Relaxed surfaces of CaOs2O6 (P-31m)

Miller indices refer to the conventional cell with roughly a = 5.2 Å, c = 4.8 Å. A slab's termination, or an adsorbate's site, needn't be the most stable one. Unless it was free, the lattice is the bulk crystal's, which may come from another functional.

A (0001) slab (6 Ca, 36 O and 12 Os atoms), relaxed in r2SCAN:
54
Lattice="5.2356 0 0 0 9.0684 0 0 0 29.6789" pbc="T T F"
O 2.188 9.066 8.707
O 4.204 1.895 8.762
O 4.202 7.166 8.76
O 1.587 2.826 8.922
O 4.61 4.532 8.943
O 1.587 6.238 8.923
Ca 0.013 9.065 8.858
Os 2.638 1.554 9.86
Os 5.227 3.063 9.938
Os 5.228 6.001 9.938
Os 2.64 7.509 9.861
O 0.906 1.481 10.811
O 0.907 7.583 10.811
O 3.534 9.067 10.757
O 3.541 2.859 10.994
O 3.544 6.207 10.997
O 0.681 4.531 11.06
Ca 2.637 4.533 12.376
Ca 5.219 9.067 12.431
O 1.946 -0.001 13.78
O 4.27 1.68 13.803
O 1.645 2.855 13.793
O 4.546 4.533 13.817
O 1.644 6.21 13.792
O 4.271 7.387 13.802
Os 2.616 1.51 14.836
Os 0.003 3.021 14.843
Os 0.002 6.044 14.842
Os 2.615 7.556 14.836
O 0.973 1.676 15.887
O 3.583 2.853 15.876
O 0.671 4.533 15.899
O 3.583 6.214 15.876
O 0.973 7.39 15.886
O 3.307 9.067 15.862
Ca 2.634 4.533 17.248
Ca 5.217 9.067 17.302
O 1.937 9.066 18.619
O 4.309 1.673 18.682
O 4.313 7.393 18.685
O 1.711 3.049 18.868
O 4.319 4.532 18.922
O 1.711 6.015 18.868
Os 2.625 1.467 19.741
Os 2.626 7.597 19.741
Os 5.214 2.975 19.818
Os 5.215 6.088 19.819
O 3.243 9.066 20.736
O 1.03 1.704 20.756
Ca 2.604 4.531 20.821
O 1.031 7.36 20.757
O 3.651 2.632 20.918
O 3.65 6.43 20.917
O 0.43 4.532 20.972

A (0001) slab (3 Ca, 18 O and 6 Os atoms, net moment 1.5 μB), relaxed in r2SCAN with the first 9 atoms held:
27
Lattice="5.2356 0 0 -2.6178 4.5342 0 0 0 28.2747" pbc="T T F"
O 1.933 0 12.396
O -0.966 1.674 12.396
O 1.652 2.861 12.396
Os 2.618 1.511 13.435
Os 0 3.023 13.435
O 3.303 0 14.474
O 0.966 1.674 14.474
O -1.652 2.861 14.474
Ca 0 0 15.878
O -1.014 1.772 7.558
O 1.59 2.77 7.558
O -0.577 4.526 7.558
Os 2.618 1.511 8.524
Os 0 3.023 8.524
O 0.977 1.704 9.606
O -1.631 2.836 9.606
O 0.653 4.528 9.606
Ca 0 0 10.937
O 1.687 0.022 17.541
O 4.373 1.45 17.541
O 1.793 3.062 17.541
Os 2.618 1.511 18.452
Os 0 3.023 18.475
Ca 0 0 19.452
O 3.034 0.013 19.625
O 1.112 1.9 19.625
O 3.708 2.621 19.625

A (10-12) slab (5 Ca, 30 O and 10 Os atoms), relaxed in r2SCAN:
45
Lattice="5.2356 0 0 0 10.301 0 0 0 25.4525" pbc="T T F"
O 2.19 8.74 7.442
O 2.947 1.749 7.618
Os 2.193 0.23 8.102
O 4.265 6.95 8.274
O 0.514 0.554 8.433
Ca 2.669 3.826 8.679
O 1.684 5.964 8.757
Os 2.653 7.682 9.004
O 3.242 9.519 9.373
O 4.648 4.423 9.596
Os 0.027 6.323 9.772
O 0.973 7.998 10.036
O 1.704 3.013 10.518
Ca 5.153 10.084 10.533
O 3.603 6.936 10.61
O 4.277 1.977 11.083
Os 0.022 3.678 11.315
O 0.718 5.487 11.45
O 1.849 0.538 11.613
Os 2.644 2.259 12.106
O 3.572 4.028 12.248
O 4.243 9.619 12.598
Ca 2.622 6.311 12.727
O 1.002 3.002 12.856
O 1.673 8.593 13.205
Os 2.601 0.061 13.348
O 3.396 1.782 13.84
O 4.527 7.134 14.003
Os 5.223 8.943 14.139
O 0.968 0.343 14.371
O 1.642 5.686 14.844
Ca 0.092 2.537 14.92
O 3.541 9.608 14.935
O 4.272 4.623 15.417
Os 5.218 6.298 15.681
O 0.597 8.199 15.857
O 2.003 3.102 16.081
Os 2.591 4.94 16.449
O 3.56 6.657 16.697
Ca 2.576 8.795 16.774
O 4.73 1.764 17.019
O 0.979 5.671 17.179
Os 3.051 2.089 17.351
O 2.298 0.571 17.836
O 3.055 3.881 18.011

A (10-11) slab (4 Ca, 24 O and 8 Os atoms), relaxed in r2SCAN:
36
Lattice="5.2356 0 0 2.6178 6.6659 0 0 0 27.2745" pbc="T T F"
O 4.292 5.734 7.363
O 0.869 1.767 7.775
Os 0.344 0.134 8.315
O 6.966 5.159 8.389
O 3.742 0.79 8.692
Ca 2.645 2.973 8.69
Os 5.263 5.839 9.038
O 4.559 4.062 9.552
O 1.096 0.033 10.03
O 1.706 2.914 10.786
O 6.029 5.562 10.884
Os 5.289 3.819 11.34
O 4.315 2.127 11.671
Ca 7.804 6.579 12.095
O 3.657 4.46 12.216
Os 2.669 2.787 12.492
O 1.931 1.027 12.946
O 6.264 3.709 13.042
O 6.824 6.54 14.232
O 3.303 2.555 14.328
Os 2.565 0.795 14.782
O 4.195 5.788 15.058
Ca 5.284 3.669 15.179
O 0.919 1.455 15.603
Os 2.563 6.429 15.934
O 7.06 4.685 16.389
O 3.529 0.667 16.488
O 4.141 3.551 17.243
O 3.292 6.185 17.723
Os 2.589 4.408 18.235
Ca 2.589 0.606 18.584
O 1.494 2.789 18.581
O 6.122 5.086 18.883
Os 4.891 3.444 18.959
O 4.366 1.811 19.499
O 3.56 4.511 19.91

A (2-1-12) slab (6 Ca, 36 O and 12 Os atoms), relaxed in r2SCAN:
54
Lattice="7.1615 0 0 0 9.0684 0 0 0 26.4049" pbc="T T F"
O 6.955 9.066 7.69
O 2.066 1.489 8.333
O 2.067 7.576 8.333
Os 0.453 1.282 8.918
Os 0.453 7.782 8.918
Ca 4.085 9.067 8.872
O 5.511 1.8 8.96
O 5.51 7.264 8.959
O 5.321 4.532 9.283
O 0.306 2.782 10.106
O 0.306 6.283 10.107
O 6.688 9.066 10.123
Os 5.499 3.018 10.417
Os 5.499 6.047 10.416
Ca 1.843 4.532 10.711
O 3.575 2.892 10.838
O 3.575 6.172 10.838
O 3.343 9.067 11.042
O 5.771 4.532 11.666
O 5.471 1.704 11.893
O 5.471 7.361 11.892
Os 3.576 1.532 12.266
Os 3.576 7.533 12.266
Ca 7.063 9.066 12.438
O 1.659 1.672 12.695
O 1.659 7.393 12.695
O 1.439 4.532 12.928
O 3.809 9.066 13.477
O 3.589 2.859 13.71
O 3.589 6.206 13.71
Ca 5.346 4.532 13.967
Os 1.672 2.999 14.139
Os 1.672 6.066 14.139
O 6.938 2.826 14.513
O 6.938 6.239 14.512
O 6.638 9.067 14.739
O 1.905 4.533 15.363
O 1.673 1.638 15.567
O 1.673 7.427 15.566
Ca 3.404 9.067 15.694
Os 6.91 1.513 15.989
Os 6.91 7.552 15.988
O 4.942 1.748 16.298
O 5.721 4.532 16.282
O 4.942 7.316 16.299
O 7.088 9.066 17.122
O 6.899 2.73 17.445
O 6.899 6.334 17.445
Os 4.794 3.248 17.487
Ca 1.163 4.533 17.533
Os 4.794 5.816 17.487
O 3.181 3.041 18.072
O 3.181 6.023 18.072
O 5.455 4.532 18.715
